Relaxed structures: amorphous Sb28Ge22Si20Te30

A learned potential made each cell by melting and quenching, and DFT then relaxed it at 0 K.

A cell of the glass, with its volume free (22 Ge, 28 Sb, 20 Si and 30 Te atoms), relaxed in r2SCAN+rVV10:
100
Lattice="14.4549 0 0 0 14.4549 0 0 0 14.4549" pbc="T T T"
Sb 5.353 7.618 0.41
Te 13.688 13.331 0.408
Si 0.938 4.442 0.61
Si 7.937 7.925 0.636
Si 1.584 12.602 0.714
Sb 1.811 9.975 0.769
Si 8.223 5.665 1.204
Te 6.813 13.09 1.364
Te 9.815 2.113 1.57
Te 3.161 5.001 1.71
Ge 4.304 9.683 1.733
Sb 10.727 5.662 1.901
Ge 0.439 7.824 1.916
Ge 7.068 2.14 2.011
Sb 8.99 9.954 1.977
Te 13.827 3.073 2.065
Te 3.408 1.361 2.356
Ge 2.122 13.601 2.825
Ge 10.701 8.142 2.953
Ge 5.556 11.512 3.004
Te 7.026 4.644 3.117
Si 2.119 6.659 3.341
Ge 13.105 8.421 3.46
Te 10.191 12.954 3.615
Ge 11.951 4.095 3.816
Ge 3.704 8.46 3.814
Sb 14.013 10.916 3.907
Si 7.229 10.075 4.021
Te 14.405 14.279 4.194
Ge 3.653 12.4 4.285
Te 6.14 7.784 4.465
Ge 2.95 1.903 4.897
Te 7.599 1.319 5.037
Sb 13.014 6.336 5.148
Ge 11.868 11.724 5.222
Sb 0.495 2.927 5.307
Sb 10.267 7.253 5.436
Ge 3.133 10.289 5.421
Te 4.247 4.098 5.621
Si 9.456 14.238 5.665
Sb 1.755 5.606 5.798
Sb 3.739 14.122 6.288
Ge 7.588 10.412 6.439
Te 11.607 0.927 6.523
Sb 0.704 10.438 6.509
Te 10.821 9.77 6.59
Te 9.927 3.852 6.72
Sb 0.893 13.368 6.994
Ge 5.891 1.374 7.166
Ge 8.451 12.682 7.23
Te 4.911 10.863 7.265
Ge 12.491 13.026 7.318
Sb 7.527 5.085 7.614
Sb 0.388 1.841 8.023
Sb 5.346 7.109 8.74
Te 6.98 14.078 8.828
Sb 12.746 6.27 8.985
Sb 2.698 8.244 9.134
Te 10.401 12.307 9.058
Sb 3.836 4.11 9.18
Sb 7.218 9.303 9.157
Te 9.784 7.991 9.295
Te 2.84 1.447 9.391
Sb 10.924 4.011 9.424
Te 6.52 3.165 9.486
Te 13.32 9.726 9.729
Te 1.884 12.446 9.676
Te 0.413 4.592 9.836
Si 8.912 5.661 9.774
Sb 10.412 0.707 9.87
Sb 13.145 0.5 10.812
Si 1.921 6.433 10.894
Si 12.824 7.745 11.222
Sb 3.662 10.037 11.183
Si 5.638 6.544 11.276
Ge 0.174 11.338 11.319
Si 7.393 9.424 11.815
Si 7.839 5.931 11.862
Te 7.236 11.93 11.861
Sb 3.737 4.904 11.996
Sb 8.804 0.601 12.324
Ge 12.909 12.772 12.324
Si 0.425 7.468 12.37
Si 5.34 8.513 12.443
Sb 11.701 4.148 12.478
Ge 10.687 11.518 12.46
Ge 1.449 9.627 12.61
Si 8.825 7.876 12.884
Si 11.199 7.901 12.962
Te 1.369 2.773 13.201
Sb 13.141 1.884 13.418
Te 3.119 13.527 13.398
Ge 9.602 2.887 13.545
Si 7.797 4.419 13.67
Sb 5.286 11.731 13.926
Te 5.902 2.827 14.011
Si 12.045 6.09 14.208
Te 10.291 13.6 14.156
Te 11.999 9.921 14.259
Si 14.36 6.455 14.445

A cell of the glass, with its volume free (22 Ge, 28 Sb, 20 Si and 30 Te atoms), relaxed in r2SCAN+rVV10:
100
Lattice="14.4353 0 0 0 14.4353 0 0 0 14.4353" pbc="T T T"
Ge 10.305 6.848 0.041
Sb 7.093 9.429 0.106
Si 12.532 11.252 0.111
Te 14.029 9.178 0.205
Ge 4.304 9.845 0.233
Sb 13.133 1.427 0.306
Te 12.312 5.098 0.297
Sb 2.568 12 0.588
Te 4.11 14.384 0.569
Ge 10.542 0.886 0.707
Sb 14.05 13.218 1.039
Te 5.726 2.857 1.178
Sb 2.833 7.801 1.265
Ge 10.749 11.146 1.71
Ge 7.623 4.676 1.867
Te 7.691 13.491 2.047
Sb 9.804 3.013 2.215
Si 8.794 9.769 2.181
Si 10.255 13.47 2.217
Sb 5.03 6.256 2.369
Sb 1.299 4.31 2.471
Te 9.936 7.495 2.575
Ge 13.83 8.569 2.783
Sb 13.077 5.862 2.948
Sb 1.681 1.462 3.098
Te 4.589 11.536 3.308
Ge 12.32 10.478 3.466
Si 13.439 12.622 3.544
Ge 1.762 8.691 3.551
Sb 12.71 1.953 3.76
Te 7.942 1.824 4.071
Ge 3.316 5.105 4.089
Si 11.594 14.016 4.114
Te 5.8 8.118 4.357
Si 2.605 10.698 4.594
Sb 3.964 1.084 4.819
Sb 8.189 10.054 4.787
Ge 0.904 12.344 5.024
Ge 2.17 6.933 5.24
Sb 11.283 3.951 5.284
Sb 6.603 12.556 5.335
Si 0.159 1.491 5.529
Te 10.892 10.628 5.609
Sb 6.957 5.869 5.652
Si 9.619 2.135 5.905
Si 3.354 3.427 5.856
Sb 14.373 5.714 6.013
Si 1.853 14.363 5.988
Si 10.764 0.122 6.232
Te 9.452 6.991 6.219
Si 1.092 3.411 6.536
Ge 3.341 10.212 6.839
Te 14.04 11.04 6.94
Ge 3.193 7.823 7.259
Si 5.417 11.269 7.36
Te 9.149 12.982 7.367
Ge 12.542 3.355 7.61
Te 12.826 0.622 7.656
Te 8.419 3.056 7.938
Sb 4.852 3.973 7.907
Sb 5.517 6.847 8.151
Te 6.993 9.535 8.189
Si 1.675 11.047 8.352
Si 10.159 6.196 8.52
Te 5.63 0.761 8.64
Te 11.957 7.952 8.622
Te 2.138 13.573 8.618
Si 10.641 3.925 8.914
Sb 13.943 5.899 8.859
Te 1.035 2.852 9.069
Ge 4.701 12.836 9.104
Ge 1.636 7.538 9.179
Ge 9.759 10.379 9.313
Sb 8.303 0.28 9.616
Si 3.163 3.971 9.835
Te 8.309 6.246 10.222
Te 12.058 11.66 10.337
Sb 1.131 9.762 10.602
Te 7.94 12.003 10.719
Si 2.693 6.061 10.771
Ge 11.086 0.943 10.905
Sb 5.038 7.095 11.128
Te 10.628 3.555 11.389
Sb 8.569 8.807 11.385
Ge 4.414 12.241 11.527
Te 4.023 2.512 11.73
Sb 3.836 9.599 11.887
Te 13.481 0.614 12.037
Te 1.928 12.729 12.295
Sb 11.181 8.319 12.364
Te 7.278 1.095 12.54
Te 0.864 5.798 12.518
Si 11.309 10.954 12.595
Ge 9.762 0.297 12.92
Ge 9.357 12.319 12.945
Ge 5.835 13.385 13.292
Sb 4.466 4.556 13.79
Te 8.069 5.631 13.839
Sb 1.793 3.565 14.026
Si 7.493 12.003 14.408

A cell of the glass, with its volume free (22 Ge, 28 Sb, 20 Si and 30 Te atoms), relaxed in r2SCAN+rVV10:
100
Lattice="14.3 0 0 0 14.3 0 0 0 14.3" pbc="T T T"
Si 12.82 8.717 0.005
Ge 10.536 5.065 0.267
Te 3.571 6.09 0.358
Te 0.431 13.146 0.36
Sb 1.131 2.579 0.512
Si 7.186 7.485 0.646
Si 6.315 13.355 0.689
Te 9.849 11.139 0.943
Si 10.769 8.756 1.136
Te 4.196 0.408 1.261
Ge 8.461 2.116 1.63
Te 0.224 5.065 1.564
Si 6.424 9.495 1.643
Te 0.41 9.111 1.661
Sb 5.898 3.012 1.763
Ge 11.293 14.084 2.119
Si 10.112 3.747 2.276
Te 12.3 2.254 2.44
Te 7.272 5.754 2.466
Ge 13.369 12.557 2.565
Ge 3.316 12.47 2.661
Si 8.08 10.74 2.759
Ge 7.19 12.975 2.914
Te 4.404 8.872 3.018
Ge 9.043 0.272 3.141
Si 11.188 8.894 3.417
Si 13.166 10.195 3.374
Te 1.155 13.798 3.8
Si 5.166 13.015 4.297
Te 4.129 5.027 4.408
Te 12.231 6.782 4.413
Sb 9.575 4.784 4.612
Ge 5.77 7.167 4.655
Ge 9.274 9.833 4.656
Te 1.08 3.203 4.798
Sb 1.527 6.054 4.859
Ge 13.156 1.634 4.982
Sb 7.2 3.119 5.374
Ge 9.018 1.145 5.464
Te 4.693 0.887 5.701
Sb 14.042 9.634 5.801
Sb 5.799 11.041 5.873
Sb 10.481 11.801 6.075
Te 11.014 2.828 6.221
Sb 8.745 7.698 6.225
Sb 2.885 10.925 6.225
Ge 11.629 8.254 6.66
Sb 13.666 12.346 6.769
Sb 1.931 13.606 6.844
Si 8.814 13.544 6.984
Te 4.424 7.555 7.303
Sb 3.192 3.487 7.353
Sb 1.968 6.087 7.71
Ge 6.682 12.734 7.775
Ge 7.568 3.72 7.985
Si 5.063 0.086 8.163
Te 13.493 4.732 8.211
Te 7.601 9.311 8.251
Te 9.522 5.465 8.421
Te 12.297 0.852 8.51
Ge 12.621 7.142 8.7
Sb 10.726 10.452 8.702
Si 9.95 0.097 8.799
Sb 3.313 9.771 8.815
Ge 13.375 11.171 9.135
Sb 0.499 8.777 9.239
Sb 5.256 4.136 9.35
Te 1.756 2.14 9.413
Sb 3.245 12.937 9.418
Si 5.828 1.598 9.771
Sb 8.416 1.954 9.794
Sb 7.453 7.081 10.126
Te 6.278 11.711 10.201
Te 10.207 12.596 10.596
Sb 11.006 4.074 10.682
Sb 0.768 4.404 10.73
Te 14.081 13.182 10.748
Ge 11.613 6.763 10.984
Te 5.251 8.293 11.594
Sb 1.408 7.568 11.715
Sb 9.57 8.347 11.666
Si 5.494 0.832 11.965
Sb 6.935 4.607 12.118
Te 3.263 13.983 12.124
Ge 8.124 11.712 12.196
Sb 13.38 2.835 12.558
Te 12.29 10.536 12.628
Si 13.28 7.028 12.722
Te 2.241 10.098 12.72
Si 0.224 11.606 12.674
Ge 9.398 3.743 12.827
Sb 2.965 3.895 13.001
Ge 7.44 14.088 12.957
Ge 5.375 2.814 13.358
Si 5.709 6.596 13.387
Si 9.039 1.472 13.688
Te 11.219 0.163 13.776
Si 12.897 5.047 13.904
Te 5.531 11.078 14.128
Ge 9.427 7.273 14.153

A cell of the glass, with its volume free (22 Ge, 28 Sb, 20 Si and 30 Te atoms), relaxed in r2SCAN+rVV10:
100
Lattice="14.5436 0 0 0 14.5436 0 0 0 14.5436" pbc="T T T"
Si 5.044 8.406 0.285
Te 11.307 8.508 0.314
Te -0.001 10.697 0.328
Ge 1.234 1.729 0.42
Ge 3.485 2.857 0.477
Ge 12.58 4.564 0.838
Te 4.73 0.192 0.943
Te 6.447 4.881 1.016
Si 9.019 7.773 1.17
Ge 9.039 5.351 1.253
Sb 0.692 8.001 1.329
Te 2.554 5.369 1.362
Sb 7.557 0.808 1.767
Ge 12.793 6.854 1.793
Ge 7.698 12.637 1.932
Ge 0.089 1.293 2.532
Sb 10.076 11.541 2.544
Sb 10.806 0.982 2.678
Ge 5.001 8.177 2.726
Sb 13.132 13.636 2.714
Te 2.123 12.5 2.922
Si 8.963 9.213 3.022
Sb 12.688 3.112 3.115
Sb 5.449 5.649 3.556
Te 5.965 12.013 3.742
Sb 9.653 4.522 3.776
Ge 6.712 9.549 3.777
Te 13.457 9.637 3.93
Sb 11.868 6.311 4.305
Te 2.907 8.476 4.339
Sb 1.842 1.741 4.519
Ge 1.27 10.617 4.582
Ge 10.253 8.302 4.867
Si 7.689 5.717 5.038
Si 2.474 13.834 5.109
Si 10.125 1.009 5.218
Si 10.044 11.8 5.202
Te 0.847 5.424 5.337
Si 13.274 13.748 5.311
Te 7.658 0.574 5.41
Ge 11.631 10.099 5.782
Sb 4.946 2.918 5.854
Si 6.982 9.18 6.094
Ge 0.687 12.566 6.057
Si 11.098 13.651 6.141
Te 14.217 1.364 6.314
Si 8.538 7.488 6.312
Ge 3.205 4.972 6.374
Te 10.781 3.121 6.475
Te 4.379 13.367 6.688
Sb 7.986 11.455 6.794
Ge 6.86 4.481 6.919
Sb 4.699 9.328 7.268
Sb 1.16 3.91 7.748
Te 0.828 9.298 7.653
Ge 3.984 6.792 7.808
Ge 7.515 1.017 8.016
Sb 4.794 1.306 8.275
Sb 12.052 9.593 8.361
Si 11.085 13.756 8.482
Sb 8.575 3.389 8.637
Si 8.981 7.55 8.636
Te 11.936 1.579 8.827
Si 5.816 5.638 8.803
Sb 0.679 12.017 8.76
Sb 9.325 10.125 9.024
Ge 2.158 7.663 9.181
Si 12.563 11.995 9.265
Te 1.585 0.643 9.497
Te 10.855 6.1 9.528
Te 8.773 13.77 9.62
Te 0.662 5.685 9.845
Si 7.001 7.346 9.9
Sb 5.877 9.718 9.929
Te 5.977 3.584 10.277
Te 4.915 13.886 11.135
Sb 3.359 8.917 11.206
Sb 13.732 0.515 11.351
Sb 1.91 11.425 11.407
Sb 13.472 3.386 11.459
Si 2.797 0.674 11.733
Te 13.639 8.084 11.654
Te 12.175 11.804 11.781
Sb 10.682 2.822 12.159
Te 3.112 3.091 12.34
Te 7.613 6.435 12.269
Ge 10.557 7.013 12.282
Si 14.219 10.406 12.414
Te 8.264 10.431 13.024
Sb 3.63 6.628 13.399
Ge 6.104 13.898 13.421
Sb 1.116 14.109 13.391
Te 8.201 0.865 13.538
Sb 0.715 6.495 13.474
Te 12.027 1.033 13.937
Ge 10.641 4.892 13.874
Ge 13.915 3.027 14.031
Si 7.36 8.295 14.071
Si 6.693 11.812 14.408
Te 4.365 10.828 14.523

A cell of the glass, with its volume free (22 Ge, 28 Sb, 20 Si and 30 Te atoms), relaxed in r2SCAN+rVV10:
100
Lattice="14.4555 0 0 0 14.4555 0 0 0 14.4555" pbc="T T T"
Sb 5.011 10.612 0.431
Te 12.459 11.696 0.745
Ge 9.927 10.984 1.238
Te 4.495 6.519 1.257
Sb 7.947 7.373 1.39
Ge 9.275 13.462 1.407
Te 13.237 4.096 1.484
Te 0.538 0.5 1.601
Te 6.736 14.275 1.623
Ge 2.62 4.613 1.7
Sb 10.637 8.303 1.778
Te 4.174 2.563 2.296
Sb 9.187 2.847 2.361
Sb 10.846 5.204 2.844
Te 10.798 0.574 2.961
Te 6.187 10.33 2.993
Si 2.449 0.953 3.178
Si 3.062 7.673 3.185
Te 2.355 10.076 3.287
Sb 1.071 6.011 3.395
Sb 13.998 9.703 3.74
Ge 12.98 2.463 3.761
Ge 6.245 12.9 3.959
Te 14.133 12.465 4.388
Te 3.604 13.543 4.383
Te 6.312 4.205 4.569
Te 0.971 2.109 4.939
Te 12.422 4.821 5.123
Sb 8.615 5.806 5.137
Ge 2.57 4.52 5.177
Te 10.055 12.15 5.249
Sb 4.272 6.96 5.401
Te 7.941 0.857 5.775
Te 10.905 8.164 5.865
Si 12.402 12.47 6.183
Sb 7.072 10.007 6.413
Sb 13.708 8.616 6.476
Si 6.495 2.685 6.619
Te 3.125 9.238 6.759
Si 9.634 10.177 6.792
Sb 9.868 3.938 6.915
Sb 6.806 7.244 6.901
Sb 12.542 0.452 7.065
Te 4.075 1.828 7.156
Sb 1.462 5.533 7.41
Si 12.931 10.787 7.712
Te 13.961 3.668 8.2
Te 4.425 12.406 8.206
Sb 8.295 13.852 8.184
Sb 0.643 14.246 8.26
Sb 3.914 4.439 8.475
Te 7.494 3.87 8.578
Ge 11.047 5.84 8.592
Si 10.856 10.563 8.78
Sb 4.146 7.752 8.972
Si 4.561 0.265 9.229
Sb 0.446 11.498 9.236
Sb 10.772 0.441 9.339
Sb 6.733 11.133 9.354
Te 8.799 7.321 9.551
Sb 6.861 0.894 10.211
Te 13.01 7.749 10.202
Si 10.704 8.795 10.3
Ge 10.939 12.419 10.303
Te 1.794 7.181 10.423
Si 0.658 0.85 10.644
Ge 0.328 3.281 10.645
Ge 2.851 3.526 10.716
Te 10.852 4.151 10.742
Ge 5.191 9.421 10.731
Ge 3.059 1.011 10.986
Ge 13.222 11.993 11.269
Ge 6.789 12.955 11.506
Sb 7.292 5.563 11.761
Te 3.144 10.753 11.867
Si 13.003 4.324 12.007
Ge 9.144 12.482 12.012
Si 6.038 7.818 12.364
Ge 14.147 13.974 12.371
Si 3.585 4.823 12.606
Si 2.193 8.51 12.553
Si 10.711 9.224 12.576
Ge 13.078 6.662 12.66
Te 8.486 1.871 12.992
Ge 12.87 10.261 13.024
Si 3.95 7.087 13.188
Si 9.073 10.576 13.459
Sb 3.703 0.459 13.565
Te 5.683 3.839 13.585
Ge 9.927 14.224 13.562
Si 10.95 7.245 13.733
Si 12.12 3.111 13.842
Ge 9.019 5.807 13.841
Ge 5.692 13.052 13.787
Te 1.516 4.12 13.873
Ge 7.134 9.21 13.993
Sb 12.407 0.528 14.119
Sb 0.113 8.423 14.111
Sb 1.555 13.094 14.144
Si 9.842 3.529 14.342

A cell of the glass, with its volume free (22 Ge, 28 Sb, 20 Si and 30 Te atoms), relaxed in r2SCAN+rVV10:
100
Lattice="14.3261 0 0 0 14.3261 0 0 0 14.3261" pbc="T T T"
Si 6.042 11.765 0.214
Si 2.498 4.361 0.353
Sb 10.069 5.35 0.397
Ge 9.633 13.259 0.457
Sb 5.476 7.408 0.553
Ge 11.16 9.437 0.825
Si 2.67 9.781 0.922
Si 11.87 7.163 1.087
Te 8.407 1.107 1.258
Si 4.569 3.758 1.294
Sb 13.338 3.289 1.478
Si 0.824 5.462 1.765
Te 7.559 8.804 2.028
Te 2.746 12.022 2.204
Te 0.124 0.785 2.279
Si 6.48 11.107 2.449
Te 4.384 1.611 2.639
Sb 2.44 7.796 2.67
Sb 13.764 11.216 2.682
Si 10.078 12.533 2.701
Te 9.523 4.258 2.977
Te 5.34 5.444 3.045
Si 11.271 10.544 2.987
Sb 12.76 6.679 3.496
Si 0.145 8.817 3.568
Si 2.026 1.77 3.698
Si 8.084 12.144 3.815
Te 10.869 0.272 3.92
Ge 4.544 11.056 3.876
Sb 12.103 3.732 4.01
Te 1.424 4.163 4.167
Sb 9.966 7.232 4.638
Ge 13.238 13.477 4.672
Te 7.074 14.223 4.796
Sb 3.685 8.859 5.127
Si 10.731 9.652 5.116
Sb 6.47 8.03 5.167
Te 5.49 3.701 5.321
Si 8.949 11.044 5.703
Sb 4.722 13.006 5.75
Ge 2.243 0.718 5.944
Si 0.218 9.284 5.875
Te 1.484 11.533 6.037
Te 8.846 2.933 6.197
Te 13.903 1.261 6.351
Ge 6.328 5.883 6.735
Si 12.46 9.901 6.704
Ge 12.357 12.256 6.734
Te 1.039 7.06 6.773
Sb 2.981 3.249 6.884
Ge 7.205 9.971 6.913
Sb 9.831 12.954 7.269
Sb 10.58 6.544 7.373
Si 8.467 5.009 7.523
Ge 10.867 1.893 7.732
Si 5.698 11.63 7.809
Te 12.543 4.153 7.902
Ge 13.816 13.598 8.173
Te 5.214 2.061 8.317
Te 4.665 6.237 8.73
Sb 8.475 8.56 8.727
Sb 2.044 12.647 8.707
Ge 12.244 8.738 8.853
Te 3.991 10.188 8.898
Sb 14.229 7.064 9.35
Sb 9.822 11.001 9.493
Te 1.44 2.409 9.63
Sb 6.682 13.383 9.593
Si 5.612 4.137 9.74
Te 12.173 0.019 10.046
Sb 8.098 4.746 10.109
Te 9.516 2.28 10.172
Ge 11.26 4.475 10.322
Ge 0.575 11.425 10.665
Sb 6.452 8.95 10.811
Sb 12.339 10.445 10.945
Ge 7.671 11.397 11.057
Te 1.416 8.932 11.194
Sb 4.104 13.635 11.237
Ge 14.207 1.066 11.461
Ge 3.26 1.935 11.467
Te 10.797 7.583 11.578
Si 4.621 3.899 11.845
Te 13.081 3.498 12.052
Ge 8.338 7.752 12.366
Te 3.146 5.829 12.656
Te 1.609 12.377 12.927
Sb 7.159 1.262 13.083
Sb 4.583 9.877 13.429
Ge 8.194 11.688 13.465
Ge 6.128 3.669 13.698
Te 11.853 14.036 13.672
Te 1.916 2.03 13.757
Ge 7.503 5.9 13.813
Ge 0.739 9.186 13.843
Te 13.928 6.745 13.901
Sb 11.157 2.477 13.967
Sb 4.84 14.07 14.018
Ge 8.943 9.423 14.109
Sb 13.136 10.992 14.099
